Relaxed structures from a DFT study of these cases:
- HfCl4 adsorbed on a full inhibitor layer of butanal (bound by butanal → C4H7O* + ½ H2; 4.0 per nm²) on bare W(110)
- the reaction [C4H7O]* + HfCl4 → Cl* + [C4H7O]HfCl3* at a full inhibitor layer of butanal (bound by butanal → C4H7O* + ½ H2; 4.0 per nm²) on bare W(110)
- the reaction HfCl4 → HfCl3* + Cl* at a full inhibitor layer of butanal (bound by butanal → C4H7O* + ½ H2; 4.0 per nm²) on bare W(110)
- HfCl4 adsorbed on a full inhibitor layer of butanal (bound by butanal → C4H7O* + ½ H2; 4.0 per nm²), less one molecule per cell, on bare W(110)
- the reaction HfCl4 → HfCl3* + Cl* at a full inhibitor layer of butanal (bound by butanal → C4H7O* + ½ H2; 4.0 per nm²), less one molecule per cell, on bare W(110)

They can include metastable forms and reference structures, such as a clean host or a free molecule. Learned potentials proposed many of the starting structures, and made any amorphous part.

A slab (C24Cl4H42HfO6W84), relaxed in r2SCAN+rVV10 with the first 42 atoms held:
161
Lattice="12.9382 0 0 -5.9863 11.47 0 0 0 27.5" pbc="T T F"
W 3.862 0.273 6
W 11.586 0.819 6
W 6.373 1.365 6
W 1.159 1.912 6
W 8.883 2.458 6
W 3.669 3.004 6
W -1.545 3.55 6
W 6.179 4.096 6
W 0.965 4.643 6
W 8.69 5.189 6
W 3.476 5.735 6
W -1.738 6.281 6
W 5.986 6.827 6
W 0.772 7.374 6
W 8.497 7.92 6
W 3.283 8.466 6
W -1.931 9.012 6
W 5.793 9.558 6
W 0.579 10.104 6
W -4.635 10.651 6
W 3.09 11.197 6
W 0 0 8.235
W 7.724 0.546 8.235
W 2.51 1.092 8.235
W 10.235 1.639 8.235
W 5.021 2.185 8.235
W -0.193 2.731 8.235
W 7.531 3.277 8.235
W 2.317 3.823 8.235
W 10.042 4.37 8.235
W 4.828 4.916 8.235
W -0.386 5.462 8.235
W 7.338 6.008 8.235
W 2.124 6.554 8.235
W -3.09 7.101 8.235
W 4.635 7.647 8.235
W -0.579 8.193 8.235
W 7.145 8.739 8.235
W 1.931 9.285 8.235
W -3.283 9.832 8.235
W 4.441 10.378 8.235
W -0.772 10.924 8.235
W 6.372 1.358 10.411
W 8.689 5.181 10.409
W 0.77 7.381 10.45
W -1.931 9.005 10.408
W 3.864 0.265 10.49
W 11.584 0.827 10.469
W 1.167 1.897 10.486
W 8.876 2.465 10.476
W 3.655 3 10.51
W -1.548 3.557 10.451
W 6.18 4.086 10.49
W 0.962 4.648 10.468
W 3.484 5.72 10.484
W -1.746 6.289 10.474
W 5.971 6.823 10.508
W 8.497 7.909 10.487
W 3.278 8.473 10.468
W 5.802 9.545 10.485
W 0.573 10.113 10.475
W -4.649 10.648 10.508
W 3.087 11.206 10.451
W 10.236 1.63 12.56
W 4.999 2.15 12.644
W 7.535 3.259 12.569
W 2.271 3.817 12.645
W -0.39 5.456 12.554
W 7.313 5.971 12.641
W -3.087 7.082 12.564
W 4.586 7.643 12.641
W 1.928 9.278 12.56
W -3.302 9.798 12.632
W -0.767 10.907 12.568
W 6.911 11.466 12.649
W 2.112 6.59 12.75
W 4.426 10.416 12.748
W 7.701 0.539 12.774
W 2.495 1.067 12.837
W -0.205 2.766 12.757
W 10.013 4.363 12.769
W 4.812 4.891 12.836
W -0.604 8.186 12.768
W 7.132 8.715 12.826
O 1.179 0.404 14.389
O 3.48 4.247 14.379
C -1.177 4.252 14.446
O 5.796 8.082 14.369
C 9.468 0.413 14.466
C 1.143 8.058 14.457
C 4.019 1.874 14.641
C 4.44 3.275 14.628
C 6.326 5.708 14.633
C 6.754 7.107 14.614
C -4.257 9.498 14.634
C -3.844 10.901 14.627
O 8.106 0.565 14.702
H 10.011 1.38 14.689
O 10.403 4.41 14.697
H -0.632 5.223 14.661
O -0.218 8.206 14.699
H 1.685 9.027 14.684
H 2.918 1.887 14.837
H 5.225 5.728 14.826
C -0.459 3.064 14.943
C 1.857 6.861 14.936
H 7.589 9.495 14.854
C 4.187 10.68 14.944
H -1.179 2.35 15.35
H 1.135 6.14 15.326
H -3.479 7.58 15.311
H 3.467 9.966 15.349
H 5.122 3.57 15.419
H 7.077 3.828 15.446
H 7.437 7.397 15.405
H -3.153 11.194 15.409
H -1.19 11.45 15.4
H -2.404 8.925 15.545
H 11.996 0.186 15.556
H 1.372 4.029 15.551
H 3.656 7.846 15.599
C -3.457 8.639 15.615
C 4.773 1.043 15.682
H 5.824 1.35 15.671
C 7.076 4.899 15.69
H 8.132 5.188 15.658
H 5.966 9.927 15.836
C 0.661 3.295 15.942
C 2.981 7.054 15.937
C 5.364 10.838 15.887
H 3.575 6.135 15.971
H 1.219 2.36 16.056
H 3.125 0.941 17.106
C 4.182 1.22 17.081
C 6.507 5.145 17.087
C -3.934 8.784 17.06
H -0.413 4.687 17.222
H 5.479 4.78 17.175
H 7.957 8.489 17.174
Cl 9.237 2.854 17.324
C 0.142 3.748 17.306
H 6.486 6.216 17.307
C 2.459 7.363 17.338
H 1.844 8.265 17.336
C 4.964 11.048 17.343
H 10.411 0.529 17.433
H 4.245 2.265 17.396
H -3.853 9.824 17.389
H -0.537 3.005 17.732
H 1.838 6.543 17.709
H -3.334 8.171 17.734
H 4.325 10.238 17.702
Cl 1.363 10.945 17.733
H 4.709 0.614 17.818
H 7.104 4.657 17.856
H 0.961 3.902 18.012
H 3.277 7.513 18.048
H 5.833 11.12 18.001
Hf 8.318 1.296 18.762
Cl 6.568 2.393 19.781
Cl 9.759 0.698 20.462

A slab (C24Cl4H42HfO6W84), relaxed in r2SCAN+rVV10 with the first 42 atoms held:
161
Lattice="12.9382 0 0 -5.9863 11.47 0 0 0 27.5" pbc="T T F"
W 3.862 0.273 6
W 11.586 0.819 6
W 6.373 1.365 6
W 1.159 1.912 6
W 8.883 2.458 6
W 3.669 3.004 6
W -1.545 3.55 6
W 6.179 4.096 6
W 0.965 4.643 6
W 8.69 5.189 6
W 3.476 5.735 6
W -1.738 6.281 6
W 5.986 6.827 6
W 0.772 7.374 6
W 8.497 7.92 6
W 3.283 8.466 6
W -1.931 9.012 6
W 5.793 9.558 6
W 0.579 10.104 6
W -4.635 10.651 6
W 3.09 11.197 6
W 0 0 8.235
W 7.724 0.546 8.235
W 2.51 1.092 8.235
W 10.235 1.639 8.235
W 5.021 2.185 8.235
W -0.193 2.731 8.235
W 7.531 3.277 8.235
W 2.317 3.823 8.235
W 10.042 4.37 8.235
W 4.828 4.916 8.235
W -0.386 5.462 8.235
W 7.338 6.008 8.235
W 2.124 6.554 8.235
W -3.09 7.101 8.235
W 4.635 7.647 8.235
W -0.579 8.193 8.235
W 7.145 8.739 8.235
W 1.931 9.285 8.235
W -3.283 9.832 8.235
W 4.441 10.378 8.235
W -0.772 10.924 8.235
W 6.371 1.357 10.409
W -1.548 3.558 10.449
W 8.69 5.181 10.408
W -1.931 9.004 10.411
W 3.863 0.262 10.491
W 11.583 0.825 10.469
W 1.167 1.897 10.484
W 8.874 2.465 10.473
W 3.654 3 10.509
W 6.18 4.085 10.488
W 0.961 4.65 10.468
W 3.485 5.722 10.485
W -1.745 6.289 10.475
W 5.972 6.825 10.508
W 0.769 7.382 10.451
W 8.499 7.91 10.49
W 3.281 8.474 10.469
W 5.802 9.544 10.486
W 0.571 10.111 10.475
W -4.649 10.647 10.51
W 3.087 11.204 10.45
W 10.232 1.633 12.554
W 4.997 2.147 12.641
W 7.535 3.258 12.565
W 2.268 3.821 12.641
W -0.388 5.455 12.56
W 7.319 5.974 12.631
W -3.083 7.083 12.568
W 4.593 7.643 12.648
W 1.935 9.278 12.559
W -3.304 9.796 12.643
W -0.768 10.905 12.57
W 6.905 11.465 12.645
W 2.109 6.593 12.748
W 7.695 0.539 12.769
W 2.495 1.069 12.834
W -0.206 2.767 12.75
W 10.017 4.362 12.767
W 4.815 4.893 12.824
W -0.603 8.185 12.773
W 7.13 8.715 12.835
W 4.429 10.413 12.757
O 1.165 0.424 14.377
C 9.445 0.429 14.447
O 3.481 4.259 14.367
O 5.815 8.052 14.387
C -1.173 4.237 14.458
C 1.167 8.062 14.466
C 4.01 1.886 14.634
C 4.44 3.284 14.612
C 6.365 5.677 14.635
C 6.78 7.08 14.625
C -4.284 9.521 14.641
C -3.862 10.922 14.626
O 8.086 0.587 14.696
H 9.99 1.399 14.662
O 10.403 4.385 14.699
H -0.631 5.205 14.685
O -0.195 8.217 14.7
H 1.712 9.03 14.688
H 2.909 1.908 14.828
H 7.554 9.536 14.84
C -0.459 3.041 14.937
H 5.273 5.675 14.857
C 1.87 6.86 14.945
C 4.178 10.712 14.944
H -1.181 2.319 15.327
H 7.146 3.759 15.31
H 3.46 9.995 15.349
H 4.762 0.005 15.447
H 5.124 3.576 15.403
H 1.148 6.147 15.35
H 7.472 7.374 15.406
H -3.504 7.627 15.396
H -3.178 11.218 15.415
H 11.995 0.208 15.547
H 8.219 5.105 15.545
H 3.703 7.821 15.549
H 1.341 4.025 15.595
C 7.166 4.818 15.615
C 4.758 1.076 15.692
H 5.814 1.366 15.662
C -3.529 8.69 15.679
H -2.477 8.996 15.667
H 3.641 6.094 15.838
C 0.667 3.233 15.935
C 3.05 7.012 15.885
C 5.299 10.943 15.94
H 1.261 2.315 15.965
H 5.858 10.008 16.052
C 4.186 1.32 17.088
C 6.688 4.961 17.06
H 7.763 8.587 17.106
C -4.117 8.864 17.079
H 10.215 0.864 17.224
H 3.156 0.957 17.171
H 5.641 4.667 17.173
H 4.166 2.391 17.31
C 0.151 3.54 17.339
H -0.462 4.442 17.343
C 2.656 7.235 17.342
Cl 0.936 10.508 17.33
C 4.785 11.395 17.305
H 6.771 6 17.39
H 2.138 8.197 17.433
H -4.051 9.908 17.397
H -0.468 2.72 17.712
H 7.287 4.345 17.733
H 2.003 6.438 17.705
Cl -0.947 7.132 17.729
H 4.107 10.652 17.734
H -3.59 8.255 17.814
H 4.779 0.829 17.858
H 11.593 0.08 18.009
H 0.975 3.687 18.044
H 3.529 7.289 17.997
Hf 0.022 8.947 18.769
Cl -1.721 10.039 19.805
Cl 1.467 8.345 20.464

A slab (C24Cl4H42HfO6W84), relaxed in r2SCAN+rVV10 with the first 42 atoms held:
161
Lattice="12.9382 0 0 -5.9863 11.47 0 0 0 27.5" pbc="T T F"
W 3.862 0.273 6
W 11.586 0.819 6
W 6.373 1.365 6
W 1.159 1.912 6
W 8.883 2.458 6
W 3.669 3.004 6
W -1.545 3.55 6
W 6.179 4.096 6
W 0.965 4.643 6
W 8.69 5.189 6
W 3.476 5.735 6
W -1.738 6.281 6
W 5.986 6.827 6
W 0.772 7.374 6
W 8.497 7.92 6
W 3.283 8.466 6
W -1.931 9.012 6
W 5.793 9.558 6
W 0.579 10.104 6
W -4.635 10.651 6
W 3.09 11.197 6
W 0 0 8.235
W 7.724 0.546 8.235
W 2.51 1.092 8.235
W 10.235 1.639 8.235
W 5.021 2.185 8.235
W -0.193 2.731 8.235
W 7.531 3.277 8.235
W 2.317 3.823 8.235
W 10.042 4.37 8.235
W 4.828 4.916 8.235
W -0.386 5.462 8.235
W 7.338 6.008 8.235
W 2.124 6.554 8.235
W -3.09 7.101 8.235
W 4.635 7.647 8.235
W -0.579 8.193 8.235
W 7.145 8.739 8.235
W 1.931 9.285 8.235
W -3.283 9.832 8.235
W 4.441 10.378 8.235
W -0.772 10.924 8.235
W 6.371 1.359 10.408
W 8.685 5.178 10.402
W 0.764 7.374 10.433
W -1.929 9.005 10.444
W 3.094 11.202 10.448
W 3.856 0.255 10.504
W 11.59 0.82 10.464
W 1.172 1.901 10.485
W 8.878 2.462 10.466
W 3.653 3.006 10.501
W -1.543 3.552 10.451
W 6.177 4.087 10.474
W 0.958 4.65 10.474
W 3.484 5.746 10.527
W -1.761 6.256 10.455
W 5.97 6.829 10.519
W 8.5 7.921 10.496
W 3.285 8.477 10.489
W 5.802 9.527 10.506
W 0.582 10.134 10.456
W -4.637 10.645 10.523
W 10.236 1.62 12.547
W 7.537 3.249 12.544
W 1.928 9.294 12.542
W 2.292 3.837 12.63
W -0.386 5.514 12.603
W 7.329 5.973 12.607
W -3.107 7.032 12.561
W -0.669 8.145 12.572
W -0.705 10.951 12.581
W 6.892 11.464 12.621
W 4.984 2.131 12.657
W -0.199 2.796 12.736
W 2.06 6.606 12.726
W 7.71 0.536 12.778
W 2.484 1.095 12.831
W 10.026 4.348 12.756
W 4.878 4.856 12.791
W 4.561 7.662 12.816
W -3.336 9.793 12.798
W 4.439 10.407 12.776
W 7.127 8.722 12.855
O 1.073 0.574 14.348
O 3.517 4.307 14.334
C 9.468 0.459 14.444
C -1.192 4.233 14.432
O 5.963 8.014 14.444
C 1.969 8.068 14.507
Cl -1.298 9.548 14.507
H 10.007 1.442 14.639
C 4.462 3.316 14.578
C 6.438 5.608 14.641
H 2.675 6.105 14.635
C 6.906 6.998 14.615
H 2.313 9.135 14.579
C -3.991 11.048 14.643
O 8.109 0.604 14.702
C 4 1.93 14.666
O 10.388 4.344 14.689
H -0.668 5.228 14.65
C 3.132 7.152 14.682
C -4.481 9.662 14.747
H 2.892 1.988 14.8
H 7.35 9.745 14.804
C -0.412 3.089 14.923
H 5.38 5.606 14.94
C 4.211 10.762 14.967
H 7.283 3.651 15.125
H -1.079 2.313 15.305
H 8.362 5.003 15.345
H 5.16 3.602 15.359
H 7.648 7.25 15.358
H 3.503 10.063 15.418
H -3.31 11.348 15.435
C 7.326 4.695 15.494
O 1.002 7.901 15.527
H 12.033 0.257 15.578
H 1.175 4.327 15.651
H -3.65 7.897 15.723
H 4.615 0.151 15.768
H 5.733 1.465 15.83
H 1.484 2.613 15.805
C 4.662 1.232 15.852
C 0.704 3.37 15.908
C -3.938 8.92 15.973
C 5.311 11.023 15.976
C 3.734 7.181 16.116
H 4.773 7.506 16.079
H 5.841 10.083 16.144
H -3.007 9.4 16.278
H 4.228 5.096 16.5
H 3.203 7.97 16.661
H 2.591 5.526 16.949
C 3.618 5.892 16.917
C 7.028 4.711 16.993
Cl -1.823 6.499 16.969
H 7.112 8.471 16.99
Hf 0.022 7.907 17.136
H 10.25 1.033 17.179
C 4.038 1.68 17.174
H 3.995 2.771 17.245
H 6.077 4.236 17.24
C 8.074 8.951 17.184
C 10.746 0.066 17.305
H 3.012 1.313 17.271
C 0.23 3.369 17.36
H 6.993 5.739 17.366
H -0.576 4.087 17.52
H 7.815 4.184 17.535
H -5.068 9.981 17.486
H -0.149 2.381 17.633
H 4.022 10.841 17.717
H 3.945 6.059 17.945
Cl -0.547 10.033 17.892
H 11.539 0.192 18.046
H 4.607 1.308 18.027
H 1.046 3.616 18.044
H -4.396 8.439 18.027
Cl 1.252 7.07 18.915

A slab (C24Cl4H42HfO6W84), relaxed in r2SCAN+rVV10 with the first 42 atoms held:
161
Lattice="12.9382 0 0 -5.9863 11.47 0 0 0 27.5" pbc="T T F"
W 3.862 0.273 6
W 11.586 0.819 6
W 6.373 1.365 6
W 1.159 1.912 6
W 8.883 2.458 6
W 3.669 3.004 6
W -1.545 3.55 6
W 6.179 4.096 6
W 0.965 4.643 6
W 8.69 5.189 6
W 3.476 5.735 6
W -1.738 6.281 6
W 5.986 6.827 6
W 0.772 7.374 6
W 8.497 7.92 6
W 3.283 8.466 6
W -1.931 9.012 6
W 5.793 9.558 6
W 0.579 10.104 6
W -4.635 10.651 6
W 3.09 11.197 6
W 0 0 8.235
W 7.724 0.546 8.235
W 2.51 1.092 8.235
W 10.235 1.639 8.235
W 5.021 2.185 8.235
W -0.193 2.731 8.235
W 7.531 3.277 8.235
W 2.317 3.823 8.235
W 10.042 4.37 8.235
W 4.828 4.916 8.235
W -0.386 5.462 8.235
W 7.338 6.008 8.235
W 2.124 6.554 8.235
W -3.09 7.101 8.235
W 4.635 7.647 8.235
W -0.579 8.193 8.235
W 7.145 8.739 8.235
W 1.931 9.285 8.235
W -3.283 9.832 8.235
W 4.441 10.378 8.235
W -0.772 10.924 8.235
W 6.363 1.341 10.445
W 8.689 5.185 10.408
W 0.767 7.381 10.444
W -1.923 9.016 10.417
W 3.852 0.27 10.49
W 11.589 0.826 10.459
W 1.163 1.897 10.48
W 8.873 2.468 10.467
W 3.66 2.993 10.518
W -1.551 3.556 10.45
W 6.186 4.082 10.484
W 0.961 4.643 10.462
W 3.49 5.718 10.474
W -1.748 6.291 10.469
W 5.976 6.823 10.498
W 8.501 7.915 10.482
W 3.272 8.472 10.462
W 5.806 9.545 10.474
W 0.571 10.106 10.492
W -4.643 10.65 10.509
W 3.092 11.207 10.472
W -0.401 5.45 12.544
W 12.892 0.01 12.629
W 10.201 1.665 12.562
W 7.517 3.258 12.579
W 2.258 3.818 12.623
W 7.311 5.981 12.642
W -3.094 7.093 12.553
W 4.598 7.654 12.615
W 1.953 9.237 12.571
W -3.294 9.803 12.646
W -0.762 10.851 12.619
W 4.989 2.17 12.671
W 2.116 6.587 12.724
W 4.443 10.395 12.711
W 7.772 0.589 12.766
W 2.477 1.088 12.838
W -0.216 2.778 12.759
W 9.997 4.377 12.771
W 4.824 4.895 12.826
W -0.592 8.16 12.772
W 7.155 8.712 12.819
O 3.445 4.338 14.341
O 5.769 8.125 14.334
O 1.157 0.41 14.381
C -1.199 4.271 14.443
H 10.247 1.522 14.473
C 1.148 7.931 14.487
C 9.365 0.773 14.565
C 4.379 3.347 14.615
C 6.327 5.753 14.629
C 6.742 7.16 14.585
C -4.29 9.511 14.642
C -3.869 10.911 14.633
C 3.898 1.96 14.67
H 2.777 2.053 14.723
O 10.382 4.43 14.697
H -0.655 5.242 14.653
O -0.219 8.057 14.698
Cl 0.605 11.048 14.68
H 5.228 5.769 14.822
H 1.689 8.862 14.773
C -0.478 3.086 14.938
C 1.881 6.739 14.921
H 7.563 9.51 14.889
C 4.08 10.938 14.866
H 3.331 10.217 15.225
H -1.19 2.363 15.341
H 1.194 5.968 15.269
H -3.486 7.588 15.275
H 5.043 3.635 15.427
H 7.406 7.464 15.389
H -3.19 11.207 15.42
H -2.401 8.933 15.473
H 6.115 11.389 15.505
H 7.017 3.924 15.607
H 1.398 3.975 15.55
C -3.451 8.645 15.587
O 8.729 1.357 15.721
C 7.074 5.012 15.74
H 8.139 5.25 15.651
H 3.499 7.91 15.714
H 4.467 0.18 15.815
H 3.74 6.179 15.845
C 4.409 1.261 15.93
C 0.633 3.302 15.947
C 2.988 6.966 15.934
C 5.159 11.105 15.953
H 5.442 1.582 16.079
H 1.122 2.338 16.099
H 5.725 9.044 16.345
H 10.887 0.502 16.582
C 5.359 9.916 16.886
H 2.571 1.209 17.094
C 6.546 5.439 17.111
C -3.856 8.775 17.054
C 3.586 1.607 17.167
H -0.324 4.824 17.173
H 6.474 6.528 17.171
H 8.049 8.461 17.22
H 3.506 2.689 17.304
C 0.113 3.827 17.283
H 5.546 5.038 17.296
C 2.455 6.959 17.365
H 4.423 9.628 17.369
H -3.774 9.813 17.387
H 1.625 7.658 17.481
Hf 8.417 1.096 17.572
H 2.088 5.965 17.629
H -0.661 3.17 17.684
H -3.21 8.166 17.689
H 6.074 10.167 17.673
H 7.194 5.101 17.918
H 0.914 3.893 18.023
Cl 1.779 10.383 18.022
H 4.047 1.189 18.062
H 3.233 7.235 18.082
Cl 6.679 2.429 18.344
Cl 10.236 1.654 18.919

A slab (C24Cl4H42HfO6W84), relaxed in r2SCAN+rVV10 with the first 42 atoms held:
161
Lattice="12.9382 0 0 -5.9863 11.47 0 0 0 27.5" pbc="T T F"
W 3.862 0.273 6
W 11.586 0.819 6
W 6.373 1.365 6
W 1.159 1.912 6
W 8.883 2.458 6
W 3.669 3.004 6
W -1.545 3.55 6
W 6.179 4.096 6
W 0.965 4.643 6
W 8.69 5.189 6
W 3.476 5.735 6
W -1.738 6.281 6
W 5.986 6.827 6
W 0.772 7.374 6
W 8.497 7.92 6
W 3.283 8.466 6
W -1.931 9.012 6
W 5.793 9.558 6
W 0.579 10.104 6
W -4.635 10.651 6
W 3.09 11.197 6
W 0 0 8.235
W 7.724 0.546 8.235
W 2.51 1.092 8.235
W 10.235 1.639 8.235
W 5.021 2.185 8.235
W -0.193 2.731 8.235
W 7.531 3.277 8.235
W 2.317 3.823 8.235
W 10.042 4.37 8.235
W 4.828 4.916 8.235
W -0.386 5.462 8.235
W 7.338 6.008 8.235
W 2.124 6.554 8.235
W -3.09 7.101 8.235
W 4.635 7.647 8.235
W -0.579 8.193 8.235
W 7.145 8.739 8.235
W 1.931 9.285 8.235
W -3.283 9.832 8.235
W 4.441 10.378 8.235
W -0.772 10.924 8.235
W 6.377 1.352 10.433
W -1.55 3.555 10.448
W 8.689 5.179 10.406
W 0.771 7.384 10.444
W -1.931 9.007 10.401
W 3.868 0.268 10.494
W 11.579 0.822 10.473
W 1.164 1.893 10.481
W 8.874 2.467 10.476
W 3.66 2.999 10.508
W 6.182 4.08 10.49
W 0.963 4.645 10.46
W 3.487 5.72 10.48
W -1.747 6.289 10.466
W 5.972 6.824 10.505
W 8.496 7.909 10.483
W 3.278 8.479 10.471
W 5.796 9.546 10.493
W 0.572 10.111 10.485
W -4.652 10.649 10.505
W 3.083 11.207 10.469
W -0.38 5.454 12.536
W 10.226 1.645 12.564
W 7.535 3.26 12.58
W 2.259 3.823 12.625
W 7.321 5.966 12.625
W -3.084 7.085 12.563
W 4.586 7.65 12.642
W 1.938 9.281 12.583
W -3.29 9.797 12.606
W -0.76 10.902 12.586
W 4.991 2.154 12.663
W 2.119 6.593 12.731
W -0.599 8.179 12.749
W 6.912 11.468 12.653
W 7.69 0.54 12.78
W 2.485 1.081 12.82
W -0.212 2.766 12.754
W 10.015 4.372 12.757
W 4.82 4.891 12.827
W 7.134 8.716 12.814
W 4.431 10.417 12.788
O 3.449 4.311 14.345
O 5.818 8.049 14.344
O 1.207 0.358 14.376
C 9.543 0.436 14.444
C -1.155 4.285 14.431
C 1.155 8.011 14.446
H 10.057 1.427 14.645
C 3.896 1.931 14.607
C 4.372 3.314 14.622
H -0.587 5.246 14.637
C 6.34 5.68 14.621
C 6.772 7.072 14.604
C -4.243 9.448 14.611
C -3.828 10.843 14.612
H 2.78 2.004 14.731
O 10.429 4.481 14.665
O -0.213 8.101 14.664
H 1.657 9.003 14.681
O 8.175 0.57 14.848
H 5.243 5.7 14.827
C -0.46 3.092 14.936
C 1.91 6.853 14.93
H 7.611 9.435 14.862
C 4.332 10.773 14.991
H -3.396 7.51 15.149
H -1.186 2.384 15.337
H 1.226 6.089 15.307
H 4.663 0.054 15.392
H 5.032 3.58 15.443
H 7.059 3.774 15.39
H 7.459 7.368 15.392
H -2.333 8.873 15.38
H 3.652 10.011 15.392
H -3.124 11.124 15.38
H 12.308 0.034 15.482
H 1.395 4.011 15.549
C -3.372 8.558 15.506
C 7.113 4.844 15.639
H 8.176 5.089 15.557
H 3.634 7.946 15.61
C 4.522 1.092 15.706
H 5.541 1.469 15.855
C 0.658 3.302 15.939
H 3.723 6.216 15.858
C 3.046 7.074 15.911
C 5.452 11.085 15.989
H 1.181 2.35 16.067
H 6.308 9.097 16.247
H 11.1 0.401 16.673
Cl 0.52 10.243 16.74
Cl 9.426 2.547 16.848
C 5.865 9.892 16.839
H 2.701 0.902 16.884
Hf 7.999 0.627 17.03
C 3.75 1.181 17.019
C -3.712 8.598 16.994
C 6.638 5.093 17.069
H -0.369 4.746 17.201
H 5.606 4.761 17.219
H 8.236 8.195 17.211
C 0.139 3.782 17.294
H 6.674 6.16 17.303
H 3.765 2.202 17.407
C 2.567 7.221 17.353
H 5.003 9.463 17.352
H -3.687 9.626 17.364
H 1.902 8.077 17.469
H -2.979 8.021 17.56
H 6.583 10.201 17.602
H -0.581 3.074 17.709
H 2.023 6.327 17.669
H 4.187 0.528 17.773
H 7.267 4.562 17.782
H 0.957 3.9 18.009
H 3.413 7.356 18.031
Cl 6.548 1.84 18.396
Cl 3.283 10.995 18.631

A slab (C20Cl4H35HfO5W84), relaxed in r2SCAN+rVV10 with the first 42 atoms held:
149
Lattice="12.9382 0 0 -5.9863 11.47 0 0 0 25" pbc="T T F"
W 3.862 0.273 6
W 11.586 0.819 6
W 6.373 1.365 6
W 1.159 1.912 6
W 8.883 2.458 6
W 3.669 3.004 6
W -1.545 3.55 6
W 6.179 4.096 6
W 0.965 4.643 6
W 8.69 5.189 6
W 3.476 5.735 6
W -1.738 6.281 6
W 5.986 6.827 6
W 0.772 7.374 6
W 8.497 7.92 6
W 3.283 8.466 6
W -1.931 9.012 6
W 5.793 9.558 6
W 0.579 10.104 6
W -4.635 10.651 6
W 3.09 11.197 6
W 0 0 8.235
W 7.724 0.546 8.235
W 2.51 1.092 8.235
W 10.235 1.639 8.235
W 5.021 2.185 8.235
W -0.193 2.731 8.235
W 7.531 3.277 8.235
W 2.317 3.823 8.235
W 10.042 4.37 8.235
W 4.828 4.916 8.235
W -0.386 5.462 8.235
W 7.338 6.008 8.235
W 2.124 6.554 8.235
W -3.09 7.101 8.235
W 4.635 7.647 8.235
W -0.579 8.193 8.235
W 7.145 8.739 8.235
W 1.931 9.285 8.235
W -3.283 9.832 8.235
W 4.441 10.378 8.235
W -0.772 10.924 8.235
W 6.37 1.352 10.415
W -1.545 3.552 10.442
W 8.705 5.198 10.424
W 0.759 7.378 10.442
W 3.863 0.256 10.492
W 11.605 0.816 10.476
W 1.173 1.905 10.454
W 8.875 2.462 10.472
W 3.668 3.016 10.491
W 6.186 4.084 10.485
W 0.956 4.647 10.468
W 3.491 5.725 10.482
W -1.752 6.277 10.485
W 5.972 6.818 10.501
W 8.501 7.923 10.503
W 3.27 8.471 10.471
W -1.954 9.001 10.472
W 5.794 9.539 10.469
W 0.569 10.117 10.479
W -4.641 10.647 10.491
W 3.076 11.204 10.45
W 10.244 1.618 12.544
W 5.003 2.16 12.647
W 7.53 3.26 12.568
W 2.278 3.847 12.621
W -0.397 5.406 12.572
W 7.326 5.955 12.615
W 1.921 9.283 12.59
W -0.782 10.894 12.617
W 6.933 11.468 12.611
W 2.514 1.12 12.674
W 10.028 4.326 12.748
W 2.117 6.595 12.73
W -3.06 7.077 12.725
W 4.59 7.654 12.658
W -0.591 8.15 12.685
W 7.072 8.757 12.699
W -3.319 9.859 12.749
W 4.384 10.401 12.721
W 7.681 0.528 12.784
W -0.171 2.706 12.772
W 4.823 4.9 12.823
O 3.463 4.289 14.35
O 5.926 8.066 14.326
C 9.528 0.438 14.435
C -1.18 4.144 14.461
C 1.24 7.954 14.471
H 10.058 1.421 14.637
C 3.84 1.886 14.571
C 4.333 3.252 14.633
C 6.384 5.691 14.642
C 6.851 7.07 14.617
O 8.17 0.57 14.685
H 2.707 1.883 14.654
O 10.383 4.165 14.664
H -0.713 5.133 14.741
O -0.157 7.901 14.722
H 5.285 5.714 14.841
H 1.645 8.941 14.807
C 2.002 6.791 14.928
C 4.279 10.734 14.915
C -0.439 2.974 14.952
H 12.226 0.161 15.093
Cl -2.869 6.914 15.209
Cl -3.87 10.067 15.198
H 7.042 3.721 15.27
H 1.327 6.015 15.298
H 7.596 7.392 15.341
H -1.59 11.446 15.272
H -1.146 2.255 15.366
H 3.616 10.045 15.443
H 5.007 3.491 15.452
H 1.432 3.894 15.524
H 8.211 4.991 15.518
C 4.461 1.014 15.637
C 7.145 4.77 15.594
H 3.769 7.846 15.567
Hf -1.604 9.056 15.585
H 5.537 1.203 15.686
C 5.571 10.964 15.676
H 6.099 10.013 15.762
C 0.681 3.218 15.945
H 3.762 6.128 15.922
C 3.134 7.022 15.91
H 1.195 2.267 16.117
Cl 0.314 10.139 16.533
H 2.771 0.853 16.989
H 10.801 1.041 17.014
C 3.818 1.162 17.008
C 6.699 4.92 17.048
C 11.343 0.093 17.065
H -0.311 4.745 17.14
H 5.634 4.701 17.172
H 3.855 2.206 17.334
C 0.172 3.772 17.274
C 2.639 7.292 17.329
H 6.868 5.941 17.395
H 2.036 8.2 17.376
H 12.295 0.269 17.572
H 4.338 0.552 17.746
H -0.564 3.101 17.721
H 7.261 4.247 17.697
H 2.021 6.465 17.687
H 4.765 10.882 17.682
Cl -2.343 8.71 17.831
H 0.99 3.9 17.987
H 3.48 7.405 18.018
